Relaxed crystal structures

K2NiPdF6 (P4/mbm), relaxed in r2SCAN+U:
{"group": "P4/mbm", "cell": {"a": 5.786, "c": 8.351}, "sites": [["Ni", "2a", 0, 0, 0], ["Pd", "2b", 0, 0, 0.5], ["K", "4f", 0, 0.5, 0.2345], ["F", "4e", 0, 0, 0.2367], ["F", "4g", 0.249, 0.749, 0], ["F", "4h", 0.316, 0.816, 0.5]]}

Rb2NiPdF6 (P4/mmm), relaxed in r2SCAN+U:
{"group": "P4/mmm", "cell": {"a": 4.203, "c": 8.349}, "sites": [["Rb", "2g", 0, 0, 0.2444], ["Ni", "1c", 0.5, 0.5, 0], ["Pd", "1d", 0.5, 0.5, 0.5], ["F", "2e", 0, 0.5, 0.5], ["F", "2f", 0, 0.5, 0], ["F", "2h", 0.5, 0.5, 0.2363]]}

Cs2NiPdF6 (P4/mmm), relaxed in r2SCAN+U:
{"group": "P4/mmm", "cell": {"a": 4.292, "c": 8.528}, "sites": [["Cs", "2g", 0, 0, 0.2462], ["Ni", "1c", 0.5, 0.5, 0], ["Pd", "1d", 0.5, 0.5, 0.5], ["F", "2e", 0, 0.5, 0.5], ["F", "2f", 0, 0.5, 0], ["F", "2h", 0.5, 0.5, 0.2351]]}

K2NiPdF6 (P4/nbm), relaxed in r2SCAN+U:
{"group": "P4/nbm", "origin": 2, "cell": {"a": 5.789, "c": 16.685}, "sites": [["Ni", "4g", 0.25, 0.25, 0.1189], ["Pd", "4g", 0.25, 0.25, 0.3692], ["K", "2c", 0.75, 0.25, 0], ["K", "2d", 0.75, 0.25, 0.5], ["K", "4h", 0.75, 0.25, 0.2358], ["F", "2a", 0.25, 0.25, 0], ["F", "2b", 0.25, 0.25, 0.5], ["F", "4g", 0.25, 0.25, 0.2372], ["F", "8m", 0.9995, 0.0005, 0.1186], ["F", "8m", 0.065, 0.935, 0.3689]]}

Rb2NiPdF6 (Pmma), relaxed in r2SCAN+U:
{"group": "Pmma", "cell": {"a": 5.891, "b": 4.209, "c": 11.844}, "sites": [["Pd", "2e", 0.25, 0, 0.1318], ["Ni", "2e", 0.25, 0, 0.6176], ["Rb", "2f", 0.25, 0.5, 0.87], ["Rb", "2f", 0.25, 0.5, 0.378], ["F", "2a", 0, 0, 0], ["F", "2c", 0, 0, 0.5], ["F", "4i", 0.5136, 0, 0.2617], ["F", "2f", 0.25, 0.5, 0.1294], ["F", "2f", 0.25, 0.5, 0.6192]]}

CsNiPdF5 (Imma), relaxed in r2SCAN+U:
{"group": "Imma", "cell": {"a": 6.465, "b": 7.545, "c": 10.55}, "sites": [["Ni", "4a", 0, 0, 0], ["Pd", "4c", 0.25, 0.25, 0.25], ["Cs", "4e", 0, 0.25, 0.6178], ["F", "4e", 0, 0.25, 0.9308], ["F", "16j", 0.2292, 0.0638, 0.1195]]}

K2NiPdF6 (Pmn21), relaxed in r2SCAN+U:
{"group": "Pmn2_1", "cell": {"a": 8.284, "b": 11.696, "c": 5.831}, "sites": [["Pd", "4b", 0.25, 0.1318, 0], ["Ni", "4b", 0.25, 0.3827, 0.5011], ["K", "2a", 0, 0.8709, 0.993], ["K", "2a", 0, 0.1389, 0.508], ["K", "2a", 0, 0.3817, 0.003], ["K", "2a", 0, 0.6216, 0.4996], ["F", "2a", 0, 0.1283, 0.0503], ["F", "2a", 0, 0.8648, 0.4505], ["F", "2a", 0, 0.3829, 0.48], ["F", "2a", 0, 0.6179, 0.0213], ["F", "4b", 0.2255, 0.006, 0.7372], ["F", "4b", 0.2647, 0.2566, 0.2747], ["F", "4b", 0.2324, 0.2678, 0.7492], ["F", "4b", 0.2593, 0.495, 0.2416]]}

K2NiPdF6 (R32), relaxed in r2SCAN+U:
{"group": "R32", "cell": {"a": 5.833, "c": 28.745}, "sites": [["Pd", "6c", 0, 0, 0.3781], ["Ni", "6c", 0, 0, 0.1281], ["K", "3a", 0, 0, 0], ["K", "3b", 0, 0, 0.5], ["K", "6c", 0, 0, 0.2481], ["F", "9d", 0.4785, 0, 0], ["F", "9e", 0.4818, 0, 0.5], ["F", "18f", 0.1802, 0.3181, 0.0877]]}

K2NiPdF6 (Fm-3m), relaxed in r2SCAN+U:
{"group": "Fm-3m", "cell": {"a": 8.274}, "sites": [["Ni", "4a", 0, 0, 0], ["Pd", "4b", 0.5, 0.5, 0.5], ["K", "8c", 0.25, 0.25, 0.25], ["F", "24e", 0.2397, 0, 0]]}
